Relaxed structures from a DFT study of these cases:
- an O vacancy near the interface of amorphous HfO2 on amorphous InGaZnO4
- an O vacancy with added H near the interface of amorphous HfO2 on amorphous InGaZnO4

They can include metastable forms and reference structures, such as a clean host or a free molecule. Learned potentials proposed many of the starting structures, and made any amorphous part.

A periodic cell (Ga20HHf40In20O159Zn20, charge +3), relaxed in r2SCAN:
260
Lattice="11 0 0 0 11 0 0 0 26.3517" pbc="T T T"
O 7.89 1.041 0.008
O 6.108 8.409 0.08
In 1.751 9.354 0.253
O 5.215 0.085 0.451
O 4.437 5.728 0.46
Ga 0.913 4.39 0.731
O 3.475 8.305 0.689
In 9.473 2.231 0.883
O 10.41 5.646 0.906
Zn 5.279 2.03 0.992
O 0.241 8.02 1.135
O 7.656 9.808 1.532
Zn 7.037 7.579 1.615
O 7.225 5.491 1.726
In 4.862 9.614 1.85
In 1.928 1.093 1.941
In 9.733 9.631 1.879
O 0.783 10.347 1.864
O 0.891 2.937 2.035
O 1.886 5.447 1.977
Zn 7.301 0.613 2.095
O 3.729 2.191 2.202
In 3.682 6.64 2.223
O 6.715 2.463 2.297
Ga 9.039 5.566 2.262
O 8.841 7.519 2.328
Ga 0.695 6.831 2.494
O 9.29 0.897 2.635
O 9.284 3.71 2.637
Zn 6.21 4.223 2.849
O 5.402 7.798 2.78
Zn 2.955 3.809 2.872
O 3.239 10.505 2.853
O 2.028 7.877 3.173
O 5.886 10.909 3.424
O 4.547 4.908 3.452
Ga 1.648 9.671 3.585
Zn 4.276 1 3.73
O 10.5 5.987 3.663
Zn 8.216 2.503 3.846
In 0.147 3.906 3.804
O 10.395 9.348 3.95
O 1.26 0.694 4.096
O 7.708 6.037 4.547
In 9.181 7.659 4.542
In 10.236 0.434 4.602
O 2.04 4.053 4.599
In 5.863 7.202 4.727
Ga 6.877 10.414 4.865
O 6.826 3.286 5.024
O 3.77 6.857 4.972
O 7.335 8.687 5.011
O 8.221 0.701 5.244
O 10.181 2.691 5.168
O 3.797 1.819 5.41
O 2.16 9.536 5.439
In 3.723 4.816 5.515
Ga 7.31 4.831 5.875
In 2.081 0.682 6.07
Zn 5.518 2.18 6.054
Ga 3.084 8.095 6.092
O 6.04 0.139 6.362
O 5.671 5.576 6.368
O 9.959 7.59 6.51
O 0.027 10.811 6.509
O 4.807 8.563 6.744
Zn 0.438 8.877 6.741
Ga 10.633 3.121 6.902
Ga 7.811 1.008 7.096
O 0.138 4.831 7.331
O 8.418 4.905 7.346
O 1.882 7.539 7.347
O 1.042 2.01 7.543
Ga 4.936 10.22 7.522
O 3.281 4.435 7.585
Ga 9.806 6.141 7.584
O 6.516 2.274 7.738
Zn 5.705 7.073 7.66
O 9.258 2.196 7.782
O 3.232 10.911 7.77
Zn 1.769 5.737 7.945
O 8.556 10.673 8.121
In 10.5 0.473 8.466
Zn 2.329 2.807 8.643
O 7.334 7.277 8.637
O 0.673 9.604 8.827
In 7.834 3.532 8.896
Ga 4.445 4.658 9.111
O 5.858 10.468 9.083
O 4.627 6.543 9.187
In 7.676 9.196 9.211
O 10.441 6.63 9.332
Ga 2.424 10.139 9.257
Zn 5.578 1.477 9.445
O 4.027 2.845 9.581
O 6.193 4.553 9.938
O 2.423 5.674 9.894
Ga 0.006 8.319 9.993
O 3.699 9.022 9.971
O 9.337 3.962 10.273
O 2.022 0.466 10.414
O 7.23 2.102 10.362
O 10.09 0.927 10.519
O 1.386 3.029 10.506
In 6.412 6.63 10.54
Ga 3.273 7.276 10.479
O 9.388 9.01 10.512
Ga 9.719 5.666 10.772
O 6.564 8.78 11.04
Ga 5.032 9.911 11.04
O 1.464 7.97 11.106
O 4.973 0.761 11.229
Ga 1.768 4.678 11.23
In 8.178 0.654 11.43
In 3.24 1.9 11.431
In 10.537 2.782 11.49
O 8.267 6.409 11.497
Zn 0.66 0.163 11.686
O 4.562 6.715 11.822
Zn 6.614 3.248 11.865
O 0.069 5.008 11.963
O 3.173 4.009 12.247
In 8.675 8.319 12.407
O 0.053 9.755 12.723
O 4.403 9.487 12.766
Ga 4.344 5.265 12.908
O 8.132 10.336 12.946
O 7.493 1.914 13.021
Ga 1.047 8.223 12.969
O 10.753 1.519 13.146
O 2.528 1.044 13.214
O 5.883 4.314 13.239
O 10.437 7.286 13.333
O 2.087 6.572 13.404
H 2.115 3.808 13.514
Zn 5.622 8.37 13.615
O 7.314 7.701 13.81
O 1.226 3.682 13.934
Zn 9.875 10.718 13.894
Zn 3.315 10.348 14.008
Hf 0.331 5.605 14.075
O 1.908 8.8 14.636
Hf 7.064 0.958 14.701
Hf 1.328 1.675 14.69
O 4.099 5.448 14.781
O 9.611 5.359 15.055
O 5.399 2.195 15.248
Zn 8.091 6.704 15.151
Hf 3.006 7.146 15.257
Hf 5.546 4.189 15.418
O 4.749 8.143 15.393
O 8.541 10.795 15.445
O 0.213 0.049 15.501
O 5.676 10.729 15.687
O 8.159 2.311 15.782
O 1.337 5.95 15.846
O 2.814 10.957 15.805
O 7.198 5.123 15.939
O 2.681 2.567 15.963
O 10.909 2.55 16.057
Hf 9.069 4.01 16.418
Hf 9.656 0.999 16.586
Hf 1.271 9.655 16.613
Hf 4.309 1.136 16.651
O 7.618 7.779 16.786
Hf 5.928 9.053 16.922
O 2.455 7.906 17.14
O 10.705 8.147 17.129
O 5.208 4.254 17.394
O 10.838 4.498 17.521
Hf 1.602 3.274 17.566
Hf 0.785 6.53 17.753
O 5.773 1.473 18.024
O 5.18 7.482 18.039
O 9.993 10.557 17.964
O 8.312 4.614 18.124
Hf 6.692 5.984 18.185
Hf 8.918 8.657 18.228
O 4.657 10.09 18.25
O 9.263 2.128 18.269
O 3.299 2.174 18.337
O 7.29 9.924 18.304
O 1.907 10.374 18.285
O 2.109 5.043 18.606
O 0.785 2.059 18.895
Hf 3.525 8.482 19.032
Hf 5.104 3.18 19.19
O 8.048 7.091 19.235
Hf 9.911 3.899 19.397
O 10.617 5.998 19.427
O 1.629 7.626 19.551
Hf 6.25 0.265 19.69
Hf 9.832 0.669 19.677
Hf 2.49 0.785 19.765
O 5.829 5.175 19.763
O 9.986 8.647 19.992
O 6.771 2.415 20.161
O 4.495 1.238 20.377
Hf 1.476 5.704 20.537
O 2.956 9.87 20.538
O 8.188 0.014 20.586
O 8.668 4.781 20.641
O 0.499 0.125 20.677
O 4.239 7.563 20.66
O 4.053 3.831 20.82
O 9.641 2.316 20.868
O 0.476 4.045 20.857
Hf 9.275 6.715 20.982
Hf 0.707 9.065 21.096
O 2.234 1.958 21.438
O 5.983 9.971 21.388
Hf 7.504 3.497 21.712
Hf 4.71 5.693 21.656
O 0.243 6.987 21.79
O 7.864 7.857 21.829
Hf 0.377 2.28 21.991
O 2.611 5.956 22.109
O 6.564 5.196 22.315
Hf 4.17 9.202 22.272
Hf 7.889 9.798 22.325
Hf 4.103 2.319 22.352
O 10.119 9.528 22.519
O 2.094 8.696 22.575
O 4.016 0.188 22.828
O 6.142 2.386 22.845
O 9.025 5.791 22.93
O 5.114 7.406 23.089
O 4.198 4.278 23.244
O 8.651 3.01 23.305
O 0.619 0.833 23.487
O 0.403 3.431 23.593
Hf 7.274 6.761 23.579
Hf 1.551 7.008 23.558
O 8.543 0.159 23.88
O 7.305 8.81 24.067
O 3.253 2.092 24.286
Hf 9.687 4.467 24.413
Hf 10.374 10.447 24.375
O 6.128 0.31 24.542
O 3.952 9.254 24.506
Hf 7.256 2.046 24.609
O 0.116 6.043 24.662
O 2.978 6.347 24.758
Hf 4.13 0.234 24.869
O 5.913 5.853 24.885
O 0.637 8.646 24.889
Hf 1.215 2.059 25.07
Hf 4.042 4.371 25.216
O 8.486 6.349 25.325
Hf 4.608 7.434 25.356
O 5.586 3.035 25.691
O 8.262 3.612 25.703
Hf 7.271 10.043 25.781
O 10.777 0.808 25.923
Hf 10.164 7.311 25.908
O 9.305 9.282 25.882
O 10.768 3.363 25.977
O 2.295 3.7 26.021
O 2.397 0.414 26.13
Zn 6.948 4.957 26.259

A periodic cell (Ga20HHf40In20O159Zn20, charge +3), relaxed in r2SCAN:
260
Lattice="11 0 0 0 11 0 0 0 26.3517" pbc="T T T"
O 7.887 1.048 0.011
O 6.096 8.411 0.096
In 1.745 9.354 0.259
O 5.207 0.088 0.456
O 4.413 5.73 0.475
Ga 0.897 4.386 0.742
O 3.466 8.305 0.701
In 9.474 2.233 0.896
O 10.395 5.639 0.904
Zn 5.272 2.034 1.007
O 0.238 8.014 1.141
O 7.641 9.817 1.543
Zn 7.018 7.567 1.629
O 7.208 5.484 1.739
In 1.916 1.094 1.945
In 4.859 9.614 1.859
In 9.722 9.639 1.879
O 0.777 10.345 1.864
O 0.853 2.923 2.031
O 1.871 5.435 1.997
Zn 7.296 0.623 2.106
O 3.714 2.193 2.208
In 3.67 6.636 2.25
O 6.708 2.466 2.304
Ga 9.025 5.562 2.262
O 8.832 7.519 2.309
Ga 0.685 6.83 2.502
O 9.29 0.89 2.632
O 9.271 3.709 2.644
O 5.39 7.798 2.798
Zn 2.959 3.808 2.899
Zn 6.209 4.221 2.896
O 3.232 10.503 2.855
O 2.02 7.875 3.177
O 5.873 10.914 3.426
O 4.536 4.909 3.476
Ga 1.645 9.668 3.59
Zn 4.263 1 3.737
O 10.484 5.986 3.66
In 0.141 3.91 3.807
Zn 8.214 2.504 3.865
O 10.384 9.348 3.943
O 1.259 0.684 4.099
O 7.692 6.044 4.545
In 9.163 7.664 4.528
In 10.232 0.432 4.599
O 2.031 4.043 4.614
In 5.843 7.214 4.757
Ga 6.871 10.421 4.863
O 6.806 3.302 5.013
O 3.746 6.854 4.981
O 7.326 8.695 5.006
O 8.213 0.712 5.235
O 10.179 2.687 5.166
O 3.789 1.817 5.418
O 2.154 9.522 5.446
In 3.7 4.822 5.553
Ga 7.298 4.84 5.876
In 2.078 0.671 6.075
Zn 5.508 2.184 6.062
Ga 3.076 8.085 6.119
O 6.032 0.139 6.36
O 5.665 5.593 6.374
O 9.96 7.588 6.481
O 0.022 10.805 6.498
Zn 0.436 8.87 6.733
O 4.813 8.537 6.757
Ga 10.639 3.114 6.901
Ga 7.813 1.006 7.094
O 0.148 4.824 7.32
O 8.416 4.906 7.339
O 1.875 7.532 7.374
O 1.043 1.999 7.547
Ga 9.816 6.135 7.545
Ga 4.938 10.206 7.517
O 3.275 4.455 7.626
O 6.531 2.281 7.724
Zn 5.704 7.048 7.709
O 9.261 2.189 7.774
O 3.232 10.889 7.765
Zn 1.76 5.738 8.018
O 8.553 10.651 8.096
In 10.491 0.462 8.45
Zn 2.351 2.791 8.628
O 7.349 7.264 8.665
O 0.681 9.611 8.816
In 7.831 3.534 8.896
O 5.858 10.463 9.074
Ga 4.406 4.635 9.222
In 7.681 9.194 9.224
O 4.674 6.514 9.259
O 10.48 6.653 9.271
Ga 2.437 10.115 9.256
Zn 5.607 1.464 9.44
O 4.056 2.778 9.524
O 3.719 8.989 9.947
O 6.203 4.518 10.036
O 2.474 5.637 9.954
Ga 0.03 8.321 9.974
O 9.371 3.982 10.217
O 7.274 2.077 10.347
O 2.059 0.405 10.46
O 10.107 0.924 10.496
O 1.445 2.983 10.527
Ga 3.308 7.26 10.526
O 9.412 9.007 10.51
In 6.465 6.62 10.59
Ga 9.779 5.685 10.707
O 6.568 8.793 11.041
Ga 5.034 9.917 11.014
O 1.475 7.968 11.111
O 5.02 0.759 11.24
Ga 1.867 4.598 11.325
In 3.273 1.858 11.447
In 10.566 2.807 11.432
In 8.21 0.671 11.471
O 8.351 6.413 11.505
Zn 0.628 0.122 11.655
Zn 6.586 3.254 11.837
O 0.13 5.066 11.858
O 4.627 6.757 11.906
O 3.449 3.976 12.029
In 8.781 8.325 12.432
O 4.332 9.506 12.719
O 0.031 9.706 12.715
Ga 4.375 5.244 12.936
O 7.431 1.913 13.03
Ga 1.072 8.196 12.972
O 8.167 10.344 12.986
O 10.671 1.505 13.082
O 2.517 1.005 13.247
O 5.971 4.365 13.267
O 2.211 6.54 13.358
O 10.486 7.23 13.403
Zn 5.52 8.294 13.459
O 1.248 3.715 13.664
O 7.258 7.697 13.657
Zn 9.952 10.698 13.934
H 8.878 5.019 14.021
Hf 0.511 5.531 13.987
Zn 3.296 10.362 14.015
Hf 1.254 1.948 14.485
O 9.637 4.796 14.578
O 1.947 8.752 14.608
Hf 7.116 0.883 14.693
O 4.127 5.381 14.824
O 5.416 2.171 15.238
Zn 7.596 6.867 15.207
Hf 3.07 7.124 15.268
Hf 5.629 4.146 15.381
O 4.847 8.061 15.371
O 0.342 0.111 15.507
O 8.638 10.755 15.453
O 7.376 5.048 15.699
O 5.759 10.72 15.732
O 8.174 2.237 15.804
O 1.342 5.926 15.817
O 2.64 2.454 15.946
O 3.064 10.691 15.93
O 10.915 2.601 16.039
Hf 9.057 3.935 16.412
Hf 9.741 0.977 16.576
Hf 4.311 1.133 16.643
Hf 1.375 9.683 16.577
O 7.555 7.776 16.859
Hf 5.892 9.086 16.985
O 2.478 7.877 17.133
O 10.697 8.153 17.137
O 5.386 4.323 17.399
Hf 1.578 3.257 17.529
O 10.803 4.555 17.463
Hf 0.788 6.545 17.732
O 5.756 1.487 18.035
O 9.965 10.587 18
O 8.273 4.681 18.064
O 5.135 7.493 18.085
O 9.282 2.205 18.217
O 3.304 2.218 18.324
Hf 6.653 6.027 18.312
Hf 8.945 8.678 18.254
O 7.289 9.928 18.316
O 1.908 10.367 18.308
O 4.683 10.102 18.361
O 2.082 5.028 18.59
O 0.784 2.046 18.857
Hf 3.494 8.494 19.075
Hf 5.098 3.195 19.188
O 8.041 7.142 19.285
Hf 9.875 3.969 19.376
O 10.604 6.021 19.416
O 1.619 7.625 19.545
Hf 6.219 0.262 19.698
Hf 9.795 0.733 19.678
Hf 2.472 0.806 19.763
O 5.786 5.22 19.843
O 9.989 8.662 20.007
O 6.751 2.449 20.162
O 4.473 1.251 20.381
Hf 1.466 5.713 20.524
O 8.173 0.037 20.594
O 8.614 4.827 20.61
O 2.902 9.893 20.574
O 0.451 0.167 20.679
O 4.204 7.588 20.702
O 4.045 3.831 20.829
O 0.448 4.062 20.832
O 9.602 2.379 20.853
Hf 9.274 6.74 21.005
Hf 0.691 9.104 21.122
O 2.208 1.977 21.439
O 5.968 9.982 21.409
Hf 7.503 3.513 21.725
Hf 4.686 5.698 21.708
O 0.239 7 21.79
O 7.864 7.872 21.857
Hf 0.35 2.306 21.991
O 2.585 5.947 22.115
Hf 4.147 9.213 22.299
Hf 7.866 9.816 22.342
Hf 4.091 2.325 22.356
O 6.552 5.198 22.351
O 10.119 9.539 22.53
O 2.077 8.702 22.6
O 4.002 0.201 22.839
O 6.136 2.397 22.845
O 9.015 5.783 22.926
O 5.102 7.411 23.111
O 8.653 3.008 23.311
O 4.183 4.282 23.26
O 0.594 0.852 23.485
O 0.401 3.453 23.59
Hf 7.265 6.767 23.598
Hf 1.533 7.008 23.564
O 8.535 0.171 23.883
O 7.289 8.823 24.082
O 3.242 2.102 24.294
Hf 9.674 4.477 24.427
Hf 10.363 10.457 24.389
O 6.119 0.321 24.547
O 3.944 9.265 24.52
Hf 7.251 2.051 24.616
O 0.099 6.053 24.669
O 2.965 6.352 24.762
Hf 4.121 0.248 24.882
O 5.9 5.862 24.907
O 0.62 8.652 24.9
Hf 1.205 2.065 25.069
Hf 4.025 4.375 25.236
O 8.478 6.352 25.323
Hf 4.592 7.438 25.376
O 5.573 3.041 25.702
O 8.246 3.62 25.706
Hf 7.253 10.052 25.797
O 10.773 0.81 25.928
Hf 10.15 7.319 25.922
O 9.29 9.291 25.894
O 10.755 3.363 25.972
O 2.279 3.703 26.031
O 2.387 0.421 26.133
Zn 6.919 4.941 26.278

A periodic cell (Ga20HHf40In20O159Zn20, charge +3), relaxed in r2SCAN:
260
Lattice="11 0 0 0 11 0 0 0 26.3517" pbc="T T T"
O 7.899 1.031 0.007
O 6.116 8.398 0.06
In 1.75 9.339 0.251
O 5.207 0.085 0.453
O 4.44 5.719 0.458
Ga 0.915 4.372 0.722
O 3.48 8.297 0.681
In 9.498 2.215 0.882
O 10.411 5.631 0.917
Zn 5.265 2.026 0.991
O 0.244 8.007 1.124
O 7.654 9.798 1.519
Zn 7.045 7.584 1.604
O 7.231 5.492 1.712
In 4.854 9.614 1.847
In 1.922 1.087 1.939
In 9.733 9.627 1.865
O 0.78 10.341 1.855
O 0.85 2.912 2.017
O 1.89 5.428 1.968
Zn 7.296 0.612 2.071
O 3.716 2.191 2.202
In 3.675 6.644 2.214
O 6.689 2.462 2.311
Ga 9.035 5.561 2.284
O 8.849 7.52 2.318
Ga 0.69 6.811 2.48
O 9.283 0.883 2.621
O 9.268 3.699 2.651
Zn 6.192 4.241 2.818
O 5.407 7.797 2.763
Zn 2.966 3.812 2.881
O 3.227 10.495 2.858
O 2.015 7.872 3.156
O 5.884 10.908 3.413
O 4.545 4.932 3.452
Ga 1.626 9.661 3.585
Zn 4.269 0.987 3.727
O 10.502 5.98 3.663
Zn 8.165 2.512 3.839
In 0.145 3.894 3.8
O 10.396 9.361 3.943
O 1.242 0.7 4.092
O 7.733 6.045 4.514
In 9.18 7.675 4.526
In 10.217 0.45 4.593
O 2.04 4.066 4.59
In 5.864 7.224 4.713
Ga 6.868 10.436 4.866
O 6.812 3.309 5.048
O 3.755 6.907 4.963
O 7.333 8.709 5.01
O 8.201 0.742 5.231
O 10.211 2.697 5.196
O 3.775 1.795 5.398
O 2.114 9.537 5.447
In 3.711 4.873 5.512
Ga 7.316 4.866 5.863
In 2.045 0.713 6.068
Zn 5.461 2.236 6.066
Ga 3.06 8.112 6.113
O 5.694 5.66 6.313
O 6.027 0.17 6.36
O 9.948 7.624 6.494
O 10.992 10.826 6.512
Zn 0.433 8.897 6.731
O 4.777 8.6 6.76
Ga 10.633 3.154 6.926
Ga 7.767 1.081 7.076
O 0.114 4.863 7.37
O 8.385 4.966 7.369
O 1.862 7.559 7.386
O 3.32 4.54 7.545
Ga 4.903 10.266 7.508
O 1 2.012 7.597
Ga 9.796 6.183 7.573
O 6.466 2.323 7.738
Zn 5.644 7.079 7.658
O 9.213 2.26 7.78
O 3.192 10.93 7.757
Zn 1.781 5.719 7.953
O 8.492 10.739 8.118
In 10.438 0.51 8.451
O 7.271 7.326 8.648
In 7.792 3.58 8.9
O 0.645 9.678 8.886
Zn 2.15 2.442 9.008
O 5.779 10.509 9.101
Ga 4.295 4.658 9.159
O 4.584 6.582 9.206
In 7.595 9.254 9.169
O 10.36 6.728 9.319
Ga 2.409 10.182 9.262
Zn 5.525 1.518 9.465
O 3.946 2.822 9.61
O 2.448 5.611 9.948
O 6.109 4.561 9.957
Ga 10.949 8.392 10.024
O 3.635 9.063 10.039
O 2.085 0.629 10.336
O 7.195 2.128 10.332
O 9.227 4.029 10.393
O 10.123 1.041 10.498
In 6.353 6.63 10.514
Ga 3.245 7.278 10.472
O 9.317 9.115 10.511
O 1.29 3.071 10.716
Ga 9.671 5.756 10.753
O 6.517 8.818 11.046
O 1.413 7.929 11.099
Ga 4.98 9.954 11.087
O 5.008 0.795 11.312
In 8.238 0.751 11.397
Ga 1.753 4.72 11.384
O 8.218 6.496 11.506
Zn 0.693 0.281 11.634
In 3.324 1.968 11.593
In 10.446 2.909 11.655
Zn 6.664 3.322 11.846
O 4.552 6.777 11.861
O 0.04 5.306 11.952
O 3.274 4.038 12.198
In 8.376 8.457 12.297
O 0.14 9.781 12.627
O 4.327 9.507 12.794
Ga 4.383 5.282 12.909
O 8.061 10.456 12.942
O 7.614 2.036 12.998
Ga 1.136 8.266 12.957
O 10.637 1.447 13.119
O 2.463 0.986 13.236
O 5.949 4.38 13.24
O 2.054 6.592 13.412
O 10.425 7.464 13.619
Zn 5.512 8.33 13.619
O 0.912 3.671 13.673
Zn 9.95 10.67 13.841
O 7.261 7.778 13.854
Hf 0.403 5.499 14.125
Zn 3.284 10.366 14.095
Hf 1.226 1.898 14.547
H 10.284 7.878 14.486
Hf 7.165 0.926 14.62
O 1.899 8.792 14.663
O 4.125 5.461 14.778
O 5.436 2.165 15.135
O 9.623 5.389 15.055
Zn 8.024 6.652 15.102
Hf 3.022 7.139 15.287
Hf 5.554 4.158 15.385
O 4.75 8.141 15.42
O 8.675 10.758 15.368
O 0.374 0.129 15.491
O 5.82 10.727 15.707
O 8.198 2.257 15.771
O 2.648 2.527 15.886
O 7.205 5.084 15.933
O 1.424 5.825 15.868
O 10.874 2.594 16.032
O 3.041 10.749 15.982
Hf 9.093 3.982 16.389
Hf 9.736 0.964 16.558
Hf 4.386 1.141 16.593
Hf 1.316 9.686 16.645
O 7.643 7.742 16.761
Hf 5.985 9.033 16.931
O 10.727 8.068 17.044
O 2.466 7.858 17.151
O 5.202 4.169 17.355
Hf 1.643 3.242 17.549
O 10.857 4.463 17.527
Hf 0.816 6.486 17.759
O 10.151 10.492 17.899
O 5.799 1.431 18.008
O 5.213 7.427 18.017
O 8.328 4.542 18.106
Hf 6.719 5.944 18.172
Hf 8.979 8.602 18.185
O 9.29 2.037 18.26
O 3.331 2.13 18.286
O 7.409 9.915 18.255
O 4.803 10.009 18.38
O 1.987 10.268 18.354
O 2.134 4.997 18.612
O 0.831 1.999 18.839
Hf 3.56 8.444 19.039
Hf 5.125 3.133 19.176
O 8.087 7.048 19.202
Hf 9.923 3.833 19.38
O 10.637 5.963 19.42
Hf 9.847 0.578 19.65
O 1.649 7.579 19.556
Hf 6.261 0.203 19.671
O 5.855 5.123 19.736
Hf 2.527 0.749 19.752
O 10.018 8.635 19.958
O 6.789 2.378 20.148
O 4.515 1.212 20.36
Hf 1.484 5.655 20.537
O 8.697 4.731 20.632
O 2.989 9.831 20.565
O 8.2 10.962 20.574
O 0.528 0.088 20.663
O 4.257 7.512 20.655
O 9.68 2.235 20.83
O 4.071 3.8 20.809
O 0.487 3.989 20.834
Hf 9.292 6.674 20.97
Hf 0.744 9.03 21.082
O 2.253 1.924 21.419
O 5.999 9.939 21.392
Hf 7.498 3.47 21.697
Hf 4.713 5.658 21.65
O 0.251 6.953 21.782
O 7.883 7.824 21.808
Hf 0.392 2.219 21.97
O 2.616 5.919 22.11
Hf 4.113 2.293 22.348
O 6.571 5.174 22.297
Hf 4.187 9.184 22.278
Hf 7.91 9.765 22.314
O 10.136 9.503 22.503
O 2.105 8.661 22.579
O 4.037 0.17 22.826
O 6.146 2.362 22.839
O 9.032 5.763 22.916
O 5.125 7.381 23.089
O 4.207 4.252 23.242
O 8.656 2.975 23.278
O 0.641 0.793 23.479
O 0.404 3.389 23.57
Hf 7.279 6.739 23.565
Hf 1.556 6.977 23.556
O 8.552 0.126 23.878
O 7.321 8.781 24.054
O 3.253 2.067 24.276
Hf 9.699 4.431 24.384
Hf 10.388 10.417 24.363
O 6.136 0.288 24.544
O 3.962 9.237 24.503
Hf 7.262 2.026 24.603
O 0.12 6.01 24.659
O 2.986 6.326 24.753
Hf 4.136 0.218 24.871
O 5.918 5.828 24.877
O 0.641 8.616 24.882
Hf 1.222 2.039 25.058
Hf 4.053 4.355 25.216
O 8.488 6.332 25.312
Hf 4.617 7.416 25.351
O 5.587 3.008 25.681
O 8.27 3.594 25.678
Hf 7.288 10.024 25.767
O 10.78 0.79 25.906
Hf 10.167 7.283 25.904
O 9.314 9.26 25.876
O 10.774 3.352 25.959
O 2.303 3.678 26.017
O 2.4 0.397 26.126
Zn 6.988 4.962 26.241
